Relaxed structures from a DFT study of these cases:
- the reaction Ru(chd)(CO)3 → RuC9H8O3(NH2)* (in which the surface's Si-N bond parts, with what it took from the surface in brackets; Ru(chd)(CO)3 = tricarbonyl(1,3-cyclohexadiene)ruthenium) on amorphous Si3N4 with 4.3 NH2 and 4.3 NH per nm²
- the reaction N-H* + Ru(chd)(CO)3 → N-Ru(CO)3(chd·H)* (Ru(chd)(CO)3 = tricarbonyl(1,3-cyclohexadiene)ruthenium) on amorphous Si3N4 with 4.3 NH2 and 4.3 NH per nm²
- tricarbonyl(1,3-cyclohexadiene)ruthenium adsorbed on amorphous Si3N4 with 4.3 NH2 and 4.3 NH per nm²
- the reaction Ru(chd)(CO)3 → Ru(chd)(CO)2* + CO (Ru(chd)(CO)3 = tricarbonyl(1,3-cyclohexadiene)ruthenium) on amorphous Si3N4 with 4.3 NH2 and 4.3 NH per nm²

They can include metastable forms and reference structures, such as a clean host or a free molecule. Learned potentials proposed many of the starting structures, and made any amorphous part.

A slab (H28N46Si31), relaxed in r2SCAN+rVV10 with the first 39 atoms held:
105
Lattice="10.7284 0 0 0.5929 10.8538 0 0 0 30" pbc="T T F"
H 2.188 4.547 6
H 5.754 2.33 6.18
H 10.494 4.26 6.169
H 3.997 7.335 6.398
H 6.981 8.052 6.418
H 3.483 2.948 6.589
H 6.258 10.457 6.727
H 5.228 4.858 6.786
Si 1.007 4.578 6.898
H 1.956 8.568 7.009
H 10.335 1.802 7.178
N 3.734 6.919 7.282
Si 5.192 1.868 7.478
N 3.711 2.662 7.536
N 8.811 6.255 7.483
H 2.967 10.382 7.474
N 5.474 0.144 7.553
H 8.732 0.884 7.606
H 11.187 8.916 7.608
N 0.959 6.191 7.706
Si 7.428 7.49 7.714
N 8.138 0.096 7.828
Si 4.791 5.75 7.882
Si 2.231 7.385 7.867
N 10.335 8.554 8.019
N 1.193 3.546 8.276
Si 10.277 6.88 8.401
N 3.258 10.443 8.433
Si 10.619 2.415 8.501
N 6.178 6.616 8.522
Si 6.696 0.455 8.708
N 6.376 2.136 8.84
Si 2.89 3.427 8.774
Si 9.291 9.658 8.783
Si 8.696 4.95 8.914
N 7.897 8.588 8.904
N 9.094 3.269 8.985
N 3.942 4.813 9.137
N 2.371 7.853 9.543
Si 2.262 0.796 9.616
N 0.541 1.137 9.56
Si 3.485 9.262 9.629
Si 7.499 3.027 9.84
N 9.796 5.969 9.783
N 7.277 4.74 9.897
N 3.079 2.261 9.998
N 4.979 8.625 9.997
Si 6.638 8.918 10.039
Si 6.423 6.199 10.214
N 7.103 10.531 10.344
N 9.649 10.523 10.317
Si 3.923 5.091 10.825
N 3.427 10.559 10.807
Si 10.533 0.268 10.904
Si 1.964 7.062 11.103
N 7.033 7.589 11.097
N 5.012 6.282 11.249
N 2.299 5.338 11.285
Si 10.029 5.745 11.44
N 7.796 2.451 11.458
Si 8.428 10.338 11.509
Si 3.657 2.449 11.623
N 4.644 3.788 11.595
Si 4.701 7.944 11.612
N 0.963 9.672 11.607
N 10.51 4.11 11.786
N 11.109 7.046 11.76
N 3.035 7.986 12.144
N 4.74 1.268 12.247
N 10.507 1.354 12.277
Si 9.449 2.755 12.272
Si 4.375 10.704 12.267
Si 1.427 4.238 12.368
Si 10.636 8.571 12.42
N 8.958 8.859 12.371
Si 6.456 1.77 12.543
H 5.112 4.004 12.471
N 8.738 6.034 12.525
Si 7.914 7.512 12.541
N 2.225 2.709 12.579
N 5.264 9.276 12.583
Si 2.141 9.359 12.834
N 7.39 0.385 12.901
H 8.497 5.294 13.173
Si 1.307 1.399 13.276
N 2.941 10.812 13.317
H 5.759 9.124 13.455
H 7.863 10.667 13.724
N 6.215 2.888 13.82
N 9.067 3.212 13.911
N 0.858 8.802 13.874
N 1.291 4.841 13.999
N 7.018 7.629 14.029
H 0.973 5.801 14.065
H 7.025 3.354 14.208
H 6.328 6.905 14.196
H 9.838 3.748 14.299
H 8.88 2.429 14.526
H 5.483 2.7 14.488
H 2.13 4.736 14.555
H 0.97 8.125 14.614
H 7.61 7.691 14.847
N 1.024 1.74 14.925
H 0.662 2.638 15.201
H 0.686 0.993 15.513

A slab (C8H36N46O2RuSi31), relaxed in r2SCAN+rVV10 with the first 39 atoms held:
124
Lattice="10.7284 0 0 0.5929 10.8538 0 0 0 30" pbc="T T F"
H 2.188 4.547 6
H 5.754 2.33 6.18
H 10.494 4.26 6.169
H 3.997 7.335 6.398
H 6.981 8.052 6.418
H 3.483 2.948 6.589
H 6.258 10.457 6.727
H 5.228 4.858 6.786
Si 1.007 4.578 6.898
H 1.956 8.568 7.009
H 10.335 1.802 7.178
N 3.734 6.919 7.282
Si 5.192 1.868 7.478
N 3.711 2.662 7.536
N 8.811 6.255 7.483
H 2.967 10.382 7.474
N 5.474 0.144 7.553
H 8.732 0.884 7.606
H 11.187 8.916 7.608
N 0.959 6.191 7.706
Si 7.428 7.49 7.714
N 8.138 0.096 7.828
Si 4.791 5.75 7.882
Si 2.231 7.385 7.867
N 10.335 8.554 8.019
N 1.193 3.546 8.276
Si 10.277 6.88 8.401
N 3.258 10.443 8.433
Si 10.619 2.415 8.501
N 6.178 6.616 8.522
Si 6.696 0.455 8.708
N 6.376 2.136 8.84
Si 2.89 3.427 8.774
Si 9.291 9.658 8.783
Si 8.696 4.95 8.914
N 7.897 8.588 8.904
N 9.094 3.269 8.985
N 3.942 4.813 9.137
N 2.371 7.853 9.543
Si 2.265 0.796 9.617
N 0.542 1.14 9.563
Si 3.488 9.259 9.627
Si 7.5 3.027 9.841
N 9.796 5.969 9.781
N 7.277 4.74 9.898
N 3.076 2.265 10.004
N 4.981 8.624 9.996
Si 6.639 8.917 10.04
Si 6.423 6.199 10.216
N 7.102 10.53 10.344
N 9.646 10.526 10.315
Si 3.923 5.091 10.826
N 3.435 10.558 10.803
Si 10.529 0.27 10.899
Si 1.966 7.063 11.104
N 7.031 7.59 11.104
N 5.011 6.283 11.246
N 2.301 5.339 11.295
Si 10.029 5.748 11.436
N 7.801 2.45 11.457
Si 8.426 10.335 11.508
Si 3.664 2.454 11.627
N 4.65 3.792 11.598
Si 4.707 7.943 11.613
N 0.963 9.677 11.598
N 10.51 4.109 11.777
N 11.108 7.051 11.752
N 3.038 7.991 12.137
N 4.747 1.27 12.243
N 10.506 1.358 12.282
Si 9.444 2.766 12.271
Si 4.388 10.706 12.257
Si 1.419 4.248 12.38
Si 10.638 8.574 12.418
N 8.961 8.858 12.368
H 5.098 4.022 12.48
N 8.742 6.036 12.525
Si 7.915 7.513 12.55
Si 6.463 1.771 12.553
N 2.233 2.72 12.595
N 5.26 9.276 12.589
Si 2.144 9.362 12.818
N 7.395 0.382 12.898
Si 1.313 1.397 13.234
H 8.505 5.293 13.172
N 2.939 10.826 13.293
H 5.777 9.12 13.449
H 7.886 10.677 13.732
N 6.227 2.849 13.842
N 9.057 3.246 13.895
N 0.867 8.815 13.869
N 1.217 4.844 13.998
N 7.026 7.641 14.034
H 0.713 5.721 14.054
H 6.954 3.453 14.189
H 9.806 3.783 14.32
H 6.362 6.907 14.253
H 5.403 2.806 14.419
H 8.727 2.535 14.536
H 2.063 4.928 14.549
H 0.986 8.134 14.606
N 0.947 1.721 14.928
H 7.598 7.806 14.853
H 0.549 2.647 15.041
H 0.278 1.051 15.298
O 3.989 4.321 15.479
H 3.442 9.995 15.532
H 5.03 0.4 15.778
C 3.445 3.348 15.823
C 3.671 10.531 16.445
Ru 2.612 1.846 16.522
C 4.269 0.423 16.552
H 1.731 10.274 17.311
C 2.709 10.721 17.477
C 4.301 1.294 17.711
H 5.131 1.993 17.761
C 1.62 2.795 17.795
O 1.13 3.328 18.695
C 3.164 10.782 18.923
C 3.882 0.722 19.052
H 3.296 9.762 19.302
H 4.684 0.084 19.445
H 1.786 0.382 19.531
H 3.764 1.541 19.764

A slab (C9H36N46O3RuSi31), relaxed in r2SCAN+rVV10 with the first 39 atoms held:
126
Lattice="10.7284 0 0 0.5929 10.8538 0 0 0 30" pbc="T T F"
H 2.188 4.547 6
H 5.754 2.33 6.18
H 10.494 4.26 6.169
H 3.997 7.335 6.398
H 6.981 8.052 6.418
H 3.483 2.948 6.589
H 6.258 10.457 6.727
H 5.228 4.858 6.786
Si 1.007 4.578 6.898
H 1.956 8.568 7.009
H 10.335 1.802 7.178
N 3.734 6.919 7.282
Si 5.192 1.868 7.478
N 3.711 2.662 7.536
N 8.811 6.255 7.483
H 2.967 10.382 7.474
N 5.474 0.144 7.553
H 8.732 0.884 7.606
H 11.187 8.916 7.608
N 0.959 6.191 7.706
Si 7.428 7.49 7.714
N 8.138 0.096 7.828
Si 4.791 5.75 7.882
Si 2.231 7.385 7.867
N 10.335 8.554 8.019
N 1.193 3.546 8.276
Si 10.277 6.88 8.401
N 3.258 10.443 8.433
Si 10.619 2.415 8.501
N 6.178 6.616 8.522
Si 6.696 0.455 8.708
N 6.376 2.136 8.84
Si 2.89 3.427 8.774
Si 9.291 9.658 8.783
Si 8.696 4.95 8.914
N 7.897 8.588 8.904
N 9.094 3.269 8.985
N 3.942 4.813 9.137
N 2.371 7.853 9.543
Si 2.263 0.795 9.616
N 0.541 1.139 9.561
Si 3.485 9.261 9.629
Si 7.495 3.029 9.838
N 9.8 5.964 9.787
N 7.274 4.741 9.893
N 3.078 2.261 9.998
N 4.98 8.625 9.998
Si 6.638 8.918 10.039
Si 6.422 6.199 10.217
N 7.102 10.531 10.344
N 9.645 10.528 10.312
Si 3.917 5.095 10.823
N 3.429 10.558 10.808
Si 10.527 0.269 10.896
Si 1.963 7.066 11.099
N 7.03 7.592 11.103
N 5.01 6.282 11.249
N 2.29 5.343 11.263
Si 10.035 5.742 11.447
N 7.784 2.458 11.459
Si 8.427 10.342 11.506
Si 3.654 2.447 11.624
N 4.633 3.792 11.598
Si 4.704 7.944 11.614
N 0.968 9.679 11.6
N 10.521 4.107 11.813
N 11.11 7.05 11.762
N 3.033 7.994 12.137
N 4.742 1.267 12.241
N 10.482 1.352 12.271
Si 9.434 2.771 12.274
Si 4.378 10.704 12.265
Si 1.456 4.256 12.383
Si 10.64 8.577 12.416
N 8.965 8.865 12.357
Si 6.45 1.773 12.54
H 5.089 4.014 12.478
N 8.725 6.024 12.512
Si 7.925 7.514 12.539
N 2.224 2.697 12.585
N 5.255 9.273 12.595
Si 2.144 9.372 12.833
N 7.384 0.387 12.899
Si 1.269 1.4 13.234
H 8.579 5.329 13.235
N 2.944 10.832 13.316
H 5.794 9.124 13.443
H 7.848 10.662 13.717
N 6.185 2.873 13.83
N 9.009 3.197 13.908
N 1.554 4.972 13.946
N 0.859 8.821 13.869
N 7.075 7.683 14.043
H 1.09 5.86 14.077
H 6.938 3.426 14.212
H 6.42 6.954 14.304
H 8.603 2.421 14.422
H 9.854 3.453 14.411
H 5.438 2.679 14.478
H 3.268 7.053 14.479
H 0.931 8.181 14.645
H 1.364 4.355 14.725
N 0.787 1.836 14.836
H 7.695 7.845 14.827
H 4.529 4.933 14.921
H 10.75 1.28 15.197
C 3.911 6.973 15.348
H 1.543 1.79 15.51
C 4.628 5.778 15.594
H 3.334 8.813 16.289
C 3.998 7.958 16.384
H 5.915 8.893 16.36
O 10.967 6.802 16.671
C 5.33 5.735 16.846
H 7.09 6.959 16.847
C 1.328 6.506 16.889
C 5.336 8.246 17.031
H 5.753 4.775 17.13
Ru 3.156 6.05 17.19
C 6.103 6.947 17.324
O 2.594 3.056 17.438
C 2.772 4.189 17.364
H 5.179 8.816 17.949
H 6.293 6.846 18.395
C 3.321 6.545 19.03
O 3.489 6.876 20.113

A slab (H28N46Si31), relaxed in r2SCAN+rVV10 with the first 39 atoms held:
105
Lattice="10.7284 0 0 0.5929 10.8538 0 0 0 30" pbc="T T F"
H 2.188 4.547 6
H 5.754 2.33 6.18
H 10.494 4.26 6.169
H 3.997 7.335 6.398
H 6.981 8.052 6.418
H 3.483 2.948 6.589
H 6.258 10.457 6.727
H 5.228 4.858 6.786
Si 1.007 4.578 6.898
H 1.956 8.568 7.009
H 10.335 1.802 7.178
N 3.734 6.919 7.282
Si 5.192 1.868 7.478
N 3.711 2.662 7.536
N 8.811 6.255 7.483
H 2.967 10.382 7.474
N 5.474 0.144 7.553
H 8.732 0.884 7.606
H 11.187 8.916 7.608
N 0.959 6.191 7.706
Si 7.428 7.49 7.714
N 8.138 0.096 7.828
Si 4.791 5.75 7.882
Si 2.231 7.385 7.867
N 10.335 8.554 8.019
N 1.193 3.546 8.276
Si 10.277 6.88 8.401
N 3.258 10.443 8.433
Si 10.619 2.415 8.501
N 6.178 6.616 8.522
Si 6.696 0.455 8.708
N 6.376 2.136 8.84
Si 2.89 3.427 8.774
Si 9.291 9.658 8.783
Si 8.696 4.95 8.914
N 7.897 8.588 8.904
N 9.094 3.269 8.985
N 3.942 4.813 9.137
N 2.371 7.853 9.543
Si 2.26 0.795 9.616
N 0.538 1.137 9.562
Si 3.485 9.261 9.629
Si 7.496 3.029 9.838
N 9.804 5.959 9.787
N 7.273 4.74 9.89
N 3.076 2.261 9.996
N 4.979 8.625 10.001
Si 6.639 8.916 10.04
Si 6.424 6.199 10.215
N 7.1 10.53 10.344
N 9.643 10.519 10.317
Si 3.917 5.1 10.822
N 3.425 10.559 10.807
Si 10.523 0.268 10.898
Si 1.961 7.07 11.101
N 7.042 7.586 11.095
N 5.013 6.284 11.249
N 2.29 5.348 11.266
Si 10.04 5.742 11.449
N 7.787 2.46 11.458
Si 8.422 10.339 11.511
Si 3.652 2.448 11.62
N 4.63 3.794 11.596
Si 4.697 7.944 11.616
N 0.962 9.683 11.612
N 10.532 4.113 11.832
N 11.107 7.057 11.76
N 3.031 7.994 12.142
N 4.74 1.269 12.238
N 10.479 1.355 12.27
Si 9.434 2.775 12.275
Si 4.378 10.706 12.261
Si 1.47 4.263 12.397
Si 10.634 8.578 12.424
N 8.955 8.864 12.379
Si 6.447 1.776 12.541
H 5.077 4.028 12.475
N 8.725 6.019 12.509
Si 7.92 7.505 12.541
N 2.223 2.694 12.581
N 5.265 9.277 12.585
Si 2.143 9.368 12.839
N 7.384 0.392 12.899
Si 1.269 1.398 13.224
H 8.594 5.323 13.235
N 2.944 10.831 13.316
H 5.749 9.113 13.461
H 7.842 10.672 13.718
N 6.191 2.854 13.842
N 9.002 3.203 13.908
N 0.857 8.815 13.877
N 1.618 4.979 13.955
N 7.035 7.625 14.035
H 1.301 5.931 14.067
H 6.901 3.478 14.19
H 6.427 6.849 14.266
H 8.554 2.446 14.414
H 5.35 2.804 14.393
H 9.848 3.429 14.422
H 0.964 8.149 14.628
H 1.363 4.406 14.748
N 0.782 1.826 14.832
H 7.619 7.823 14.838
H 10.731 1.273 15.168
H 1.539 1.717 15.498
